Relaxed structures: Pm-3m TbZn(111) on P63/mmc Zr(0001)

3 cells of TbZn(111) on 7 of Zr(0001), with [11-2] along [5-4-10]; the film is strained by −1.4% and −1.4% in the plane and +1.2% along its normal. The learned potential PET-MAD placed the film on the substrate, for up to three pairs of terminations. DFT then relaxed up to 6 Å on each side of the interface, with the rest of the substrate held and the rest of the film rigid, and the same atoms of each slab alone.

The interface (18 Tb, 18 Zn and 35 Zr atoms), relaxed in r2SCAN+rVV10:
71
Lattice="-1.6182 8.4082 0 -6.4726 -5.6055 0 0 0 38.4" pbc="T T F"
Zr -6.484 -1.869 7.474
Zr -3.248 -1.869 7.474
Zr -4.866 0.934 7.474
Zr -1.63 0.934 7.474
Zr -6.484 3.737 7.474
Zr -3.248 3.737 7.474
Zr -1.63 6.539 7.474
Zr -6.472 -3.739 9.901
Zr -4.854 -0.936 9.901
Zr -1.617 -0.936 9.901
Zr -6.472 1.866 9.901
Zr -3.236 1.866 9.901
Zr -4.854 4.669 9.901
Zr -1.617 4.669 9.901
Zr -6.473 -1.868 12.509
Zr -3.236 -1.868 12.509
Zr -4.854 0.934 12.509
Zr -1.618 0.934 12.509
Zr -6.473 3.737 12.509
Zr -3.236 3.737 12.509
Zr -1.618 6.54 12.509
Zr -6.521 -3.686 15.028
Zr -4.811 -0.932 15.017
Zr -4.867 4.626 15.016
Zr -3.233 1.871 15.12
Zr -1.54 -0.926 15.209
Zr -6.53 1.813 15.173
Zr -1.649 4.767 15.191
Zr -3.237 -1.961 17.494
Zr -6.399 -1.828 17.507
Zr -6.542 3.772 17.49
Zr -4.838 0.864 17.561
Zr -1.56 0.985 17.592
Zr -3.293 3.748 17.569
Zr -1.62 6.526 18.245
Zn -2.405 -0.588 19.776
Zn -5.801 2.338 19.771
Zn -1.551 3.81 19.776
Zn -3.25 1.852 20.439
Tb -6.596 -4.388 20.489
Tb -5.359 -0.532 20.477
Tb -4.257 4.875 20.471
Zn -1.638 6.506 21.445
Zn -4.856 -2.813 22.236
Tb -2.608 -0.684 22.689
Tb -5.779 2.588 22.7
Tb -1.371 3.671 22.699
Zn -5.489 -0.232 23.678
Zn -0.336 0.971 23.691
Zn -3.963 4.846 23.68
Tb -1.637 6.525 24.715
Tb -3.253 1.854 24.85
Tb -4.879 -2.816 24.968
Zn -2.719 -0.948 25.788
Zn -5.955 2.789 25.788
Zn -1.101 3.724 25.788
Tb -5.415 -0.015 26.796
Tb -0.561 0.919 26.796
Tb -3.797 4.656 26.796
Zn -4.873 -2.815 27.884
Zn -3.254 1.856 27.884
Zn -1.636 6.527 27.884
Tb -2.718 -0.951 28.909
Tb -5.954 2.786 28.909
Tb -1.1 3.72 28.909
Zn -5.416 -0.017 29.956
Zn -0.561 0.917 29.956
Zn -3.798 4.654 29.956
Tb -4.88 -2.819 30.9
Tb -3.262 1.852 30.9
Tb -1.644 6.523 30.9

The strained slab of Pm-3m TbZn(111) alone (18 Tb and 18 Zn atoms), relaxed in r2SCAN+rVV10:
36
Lattice="-1.6182 8.4082 0 -6.4726 -5.6055 0 0 0 24" pbc="T T F"
Zn -2.276 -1.094 6.496
Zn -6.328 2.495 6.484
Zn -1.206 4.198 6.484
Tb -5.04 -0.136 7.161
Tb -0.64 1.324 7.185
Tb -4.104 4.403 7.184
Zn -1.648 6.537 7.606
Zn -4.884 -2.792 8.452
Zn -3.274 1.854 8.454
Tb -2.488 -1.021 9.289
Tb -6.143 2.643 9.271
Tb -1.152 3.968 9.271
Zn -5.25 -0.063 10.27
Zn -0.593 1.109 10.282
Zn -3.933 4.542 10.281
Tb -4.878 -2.797 11.42
Tb -3.268 1.854 11.421
Tb -1.63 6.53 11.457
Zn -2.723 -0.939 12.375
Zn -5.959 2.798 12.375
Zn -1.105 3.733 12.375
Tb -5.419 -0.006 13.383
Tb -0.565 0.928 13.383
Tb -3.801 4.665 13.383
Zn -4.876 -2.806 14.471
Zn -3.258 1.865 14.471
Zn -1.64 6.536 14.471
Tb -2.722 -0.942 15.495
Tb -5.958 2.795 15.495
Tb -1.103 3.729 15.495
Zn -5.42 -0.008 16.543
Zn -0.565 0.926 16.543
Zn -3.801 4.663 16.543
Tb -4.884 -2.81 17.487
Tb -3.266 1.861 17.487
Tb -1.648 6.532 17.487

The interface (18 Tb, 18 Zn and 35 Zr atoms), relaxed in r2SCAN+rVV10:
71
Lattice="-1.6182 8.4082 0 -6.4726 -5.6055 0 0 0 38.4" pbc="T T F"
Zr -6.484 -1.869 7.631
Zr -3.248 -1.869 7.631
Zr -4.866 0.934 7.631
Zr -1.63 0.934 7.631
Zr -6.484 3.737 7.631
Zr -3.248 3.737 7.631
Zr -1.63 6.539 7.631
Zr -6.472 -3.739 10.058
Zr -4.854 -0.936 10.058
Zr -1.617 -0.936 10.058
Zr -6.472 1.866 10.058
Zr -3.236 1.866 10.058
Zr -4.854 4.669 10.058
Zr -1.617 4.669 10.058
Zr -6.473 -1.868 12.666
Zr -3.236 -1.868 12.666
Zr -4.854 0.934 12.666
Zr -1.618 0.934 12.666
Zr -6.473 3.737 12.666
Zr -3.236 3.737 12.666
Zr -1.618 6.54 12.666
Zr -3.219 1.66 15.124
Zr -5.001 4.769 15.116
Zr -1.423 4.75 15.122
Zr -6.549 -3.745 15.287
Zr -1.563 -1.048 15.271
Zr -6.382 1.949 15.287
Zr -4.818 -0.936 15.552
Zr -3.237 3.721 17.086
Zr -1.874 0.902 17.833
Zr -6.353 3.92 17.839
Zr -1.495 6.335 17.82
Zr -6.706 -2.093 17.957
Zr -2.927 -1.99 17.957
Zr -4.936 1.206 17.97
Tb -3.227 3.721 19.841
Tb -4.835 -0.96 20.11
Tb -8.086 2.8 20.184
Zn -7.478 -0.069 20.548
Zn -4.286 -3.689 20.579
Zn -2.771 0.913 20.564
Tb -5.361 1.893 21.792
Tb -0.572 2.787 21.805
Tb -3.73 6.493 21.786
Zn -4.841 -0.94 23.014
Zn -3.24 3.718 22.971
Zn -8.085 2.786 23.06
Tb -7.532 -0.021 23.818
Tb -2.689 0.904 23.825
Tb -5.927 4.674 23.822
Zn -7.006 -2.829 24.891
Zn -5.377 1.858 24.875
Zn -3.754 6.516 24.881
Tb -4.845 -0.951 25.957
Tb -8.081 2.786 25.957
Tb -3.227 3.72 25.957
Zn -7.54 -0.016 27.001
Zn -2.686 0.919 27.001
Zn -5.922 4.656 27.001
Tb -7.003 -2.822 28.004
Tb -5.384 1.849 28.004
Tb -3.766 6.521 28.004
Zn -4.845 -0.955 29.174
Zn -8.081 2.782 29.174
Zn -3.227 3.717 29.174
Tb -7.54 -0.019 30.14
Tb -2.686 0.915 30.14
Tb -5.922 4.652 30.14
Zn -7.001 -2.82 30.767
Zn -5.383 1.852 30.767
Zn -3.765 6.523 30.767

The strained slab of Pm-3m TbZn(111) alone (18 Tb and 18 Zn atoms), relaxed in r2SCAN+rVV10:
36
Lattice="-1.6182 8.4082 0 -6.4726 -5.6055 0 0 0 24" pbc="T T F"
Tb -4.884 -0.95 6.61
Tb -0.034 -0.012 6.609
Tb -3.271 3.721 6.609
Zn -1.147 5.603 7.549
Zn -4.383 -3.74 7.555
Zn -2.765 0.932 7.555
Tb -5.401 1.842 8.622
Tb -0.545 2.781 8.623
Tb -3.779 6.514 8.623
Zn -4.849 -0.962 9.599
Zn -3.234 3.707 9.599
Zn -1.614 8.382 9.599
Tb -2.692 0.906 10.672
Tb -5.928 4.643 10.672
Tb -1.074 5.577 10.671
Zn -5.395 1.842 11.658
Zn -0.54 2.775 11.659
Zn -3.777 6.513 11.659
Tb -4.854 -0.962 12.674
Tb -3.235 3.709 12.674
Tb -1.617 8.38 12.674
Zn -2.694 0.907 13.718
Zn -5.93 4.644 13.718
Zn -1.076 5.579 13.718
Tb -5.393 1.838 14.722
Tb -0.538 2.772 14.722
Tb -3.775 6.509 14.722
Zn -4.854 -0.966 15.891
Zn -3.236 3.705 15.891
Zn -1.617 8.377 15.891
Tb -2.694 0.904 16.857
Tb -5.931 4.641 16.857
Tb -1.076 5.575 16.857
Zn -5.391 1.84 17.484
Zn -0.537 2.775 17.484
Zn -3.773 6.512 17.484
